Relaxed crystal structures

Cr3Pt4Ga (P4/mmm), relaxed in r2SCAN:
{"group": "P4/mmm", "cell": {"a": 5.562, "c": 3.754}, "sites": [["Ga", "1a", 0, 0, 0], ["Cr", "1c", 0.5, 0.5, 0], ["Cr", "2f", 0, 0.5, 0], ["Pt", "4k", 0.2508, 0.2508, 0.5]]}

Cr3Pt4Ga (Cmmm), relaxed in r2SCAN:
{"group": "Cmmm", "cell": {"a": 11.127, "b": 5.546, "c": 3.76}, "sites": [["Ga", "2a", 0, 0, 0], ["Cr", "2b", 0.5, 0, 0], ["Cr", "4g", 0.253, 0, 0], ["Pt", "8q", 0.1255, 0.2507, 0.5]]}
